Relaxed surfaces of La3ScO (Pm-3m)

Miller indices refer to the conventional cell with roughly a = 5.1 Å. A slab's termination, or an adsorbate's site, needn't be the most stable one. Unless it was free, the lattice is the bulk crystal's, which may come from another functional.

A (100) slab with La2O beyond the crystal's formula (La8O3Sc2), relaxed in r2SCAN+rVV10:
13
Lattice="5.1018 0 0 0 5.1018 0 0 0 25.8437" pbc="T T F"
O 2.551 2.551 7.739
La 2.551 0 7.769
La 0 2.551 7.769
Sc 0 0 10.3
La 2.551 2.551 10.346
La 2.551 0 12.922
La 0 2.551 12.922
O 2.551 2.551 12.922
Sc 0 0 15.544
La 2.551 2.551 15.497
La 2.551 0 18.075
La 0 2.551 18.075
O 2.551 2.551 18.105

A (100) slab with La5Sc beyond the crystal's formula (La8OSc2), relaxed in r2SCAN+rVV10:
11
Lattice="5.1018 0 0 0 5.1018 0 0 0 25.8437" pbc="T T F"
La 2.551 0 7.815
La 0 2.551 7.815
Sc 0 0 10.239
La 2.551 2.551 10.343
La 2.551 0 12.922
La 0 2.551 12.922
O 2.551 2.551 12.922
La 2.551 2.551 15.5
Sc 0 0 15.605
La 2.551 0 18.028
La 0 2.551 18.028

A (100) slab with La4 beyond the crystal's formula (La16O4Sc4), relaxed in r2SCAN+rVV10:
24
Lattice="5.1018 0 0 0 10.2037 0 0 0 25.8437" pbc="T T F"
La 2.551 5.276 7.646
La 2.551 10.03 7.646
O 2.551 7.653 7.722
La 0 2.551 8.01
La 0 7.653 7.962
La 2.551 2.551 10.31
Sc 0 5.115 10.269
Sc 0 10.191 10.269
La 2.551 7.653 10.387
La 2.551 0 12.922
La 0 2.551 12.879
O 2.551 2.551 12.88
La 2.551 5.102 12.922
La 0 7.653 12.964
O 2.551 7.653 12.964
La 2.551 2.551 15.456
La 2.551 7.653 15.533
Sc 0 0.013 15.575
Sc 0 5.089 15.575
La 0 7.653 17.834
La 0 2.551 17.881
O 2.551 2.551 18.122
La 2.551 0.174 18.198
La 2.551 4.928 18.198

A (100) slab with LaSc beyond the crystal's formula (La7O2Sc3), relaxed in r2SCAN+rVV10:
12
Lattice="5.1018 0 0 0 5.1018 0 0 0 25.8437" pbc="T T F"
La 2.551 2.551 8.002
Sc 0 0 8.087
La 2.551 0 10.396
La 0 2.551 10.396
O 2.551 2.551 10.401
Sc 0 0 12.922
La 2.551 2.551 12.922
La 2.551 0 15.447
La 0 2.551 15.447
O 2.551 2.551 15.443
Sc 0 0 17.757
La 2.551 2.551 17.842
